Relaxed crystal structures

TeSe4 (Cc), relaxed in r2SCAN+D4:
{"group": "Cc", "cell": {"a": 15.027, "b": 4.922, "c": 10.129, "beta": 118.53}, "sites": [["Te", "4a", 0, 0.204, 0], ["Se", "4a", 0.0744, 0.4476, 0.7467], ["Se", "4a", 0.1485, 0.1516, 0.6528], ["Se", "4a", 0.3569, 0.4662, 0.5502], ["Se", "4a", 0.3937, 0.2987, 0.7845]]}

TeSe2 (P-3m1), relaxed in r2SCAN+D4:
{"group": "P-3m1", "cell": {"a": 3.948, "c": 6.15}, "sites": [["Te", "1a", 0, 0, 0], ["Se", "2d", "1/3", "2/3", 0.2701]]}

PoTe2 (P-3m1), relaxed in r2SCAN+D4:
{"group": "P-3m1", "cell": {"a": 4.327, "c": 6.628}, "sites": [["Po", "1a", 0, 0, 0], ["Te", "2d", "1/3", "2/3", 0.2789]]}

AlIrTe4 (P2/m), relaxed in r2SCAN+D4:
{"group": "P2/m", "cell": {"a": 7.014, "b": 3.99, "c": 5.461, "beta": 88.46}, "sites": [["Ir", "1a", 0, 0, 0], ["Al", "1e", 0.5, 0.5, 0], ["Te", "2m", 0.3064, 0, 0.266], ["Te", "2n", 0.8346, 0.5, 0.2547]]}

ScIrTe4 (P2/m), relaxed in r2SCAN+D4:
{"group": "P2/m", "cell": {"a": 6.488, "b": 3.937, "c": 6.404, "beta": 89.06}, "sites": [["Ir", "1a", 0, 0, 0], ["Sc", "1e", 0.5, 0.5, 0], ["Te", "2m", 0.3205, 0, 0.272], ["Te", "2n", 0.8576, 0.5, 0.2468]]}

AlRhTe4 (P2/m), relaxed in r2SCAN+D4:
{"group": "P2/m", "cell": {"a": 7.02, "b": 3.976, "c": 5.438, "beta": 87.8}, "sites": [["Rh", "1a", 0, 0, 0], ["Al", "1e", 0.5, 0.5, 0], ["Te", "2m", 0.3036, 0, 0.2664], ["Te", "2n", 0.8302, 0.5, 0.2557]]}

GaIrTe4 (P2/m), relaxed in r2SCAN+D4:
{"group": "P2/m", "cell": {"a": 7.053, "b": 4.001, "c": 5.388, "beta": 90.42}, "sites": [["Ir", "1a", 0, 0, 0], ["Ga", "1e", 0.5, 0.5, 0], ["Te", "2m", 0.3091, 0, 0.2727], ["Te", "2n", 0.8446, 0.5, 0.2579]]}

ZnPtTe4 (P2/m), relaxed in r2SCAN+D4:
{"group": "P2/m", "cell": {"a": 7.094, "b": 4.057, "c": 5.249, "beta": 88.39}, "sites": [["Pt", "1a", 0, 0, 0], ["Zn", "1e", 0.5, 0.5, 0], ["Te", "2m", 0.3065, 0, 0.2755], ["Te", "2n", 0.8301, 0.5, 0.2702]]}

GaAlIr2Te8 (P2/m), relaxed in r2SCAN+D4:
{"group": "P2/m", "cell": {"a": 14.067, "b": 3.992, "c": 5.432, "beta": 89.31}, "sites": [["Al", "1b", 0, 0.5, 0], ["Ga", "1e", 0.5, 0.5, 0], ["Ir", "2m", 0.25, 0, 0.0028], ["Te", "2m", 0.905, 0, 0.2659], ["Te", "2n", 0.1683, 0.5, 0.2582], ["Te", "2m", 0.4021, 0, 0.2725], ["Te", "2n", 0.6704, 0.5, 0.2541]]}

GaAlIr2Te8 (P2/m), relaxed in r2SCAN+rVV10:
{"group": "P2/m", "cell": {"a": 14.071, "b": 3.989, "c": 5.423, "beta": 89.49}, "sites": [["Al", "1b", 0, 0.5, 0], ["Ga", "1e", 0.5, 0.5, 0], ["Ir", "2m", 0.2501, 0, 0.0031], ["Te", "2m", 0.905, 0, 0.2667], ["Te", "2n", 0.1688, 0.5, 0.2588], ["Te", "2m", 0.4023, 0, 0.2736], ["Te", "2n", 0.6707, 0.5, 0.2544]]}

GaAlIr2Te8 (Cm), relaxed in r2SCAN+D4:
{"group": "Cm", "cell": {"a": 13.531, "b": 8.252, "c": 6.717, "beta": 112.03}, "sites": [["Ir", "4b", 0, 0.2508, 0], ["Al", "2a", 0.3081, 0, 0.151], ["Ga", "2a", 0.6946, 0, 0.8514], ["Te", "2a", 0.1278, 0, 0.2115], ["Te", "2a", 0.8736, 0, 0.788], ["Te", "2a", 0.6307, 0, 0.182], ["Te", "2a", 0.368, 0, 0.8163], ["Te", "4b", 0.0846, 0.2317, 0.7083], ["Te", "4b", 0.915, 0.2308, 0.2943]]}

GaAlIr2Te8 (P2), relaxed in r2SCAN+D4:
{"group": "P2", "cell": {"a": 6.982, "b": 8.097, "c": 5.433, "beta": 90.17}, "sites": [["Ir", "1a", 0, 0, 0], ["Ir", "1c", 0.5, 0.2514, 0], ["Al", "1a", 0, 0.5046, 0], ["Ga", "1c", 0.5, 0.7462, 0], ["Te", "2e", 0.3266, 0.0153, 0.2504], ["Te", "2e", 0.3404, 0.4888, 0.2635], ["Te", "2e", 0.8269, 0.239, 0.2553], ["Te", "2e", 0.8527, 0.7623, 0.2746]]}
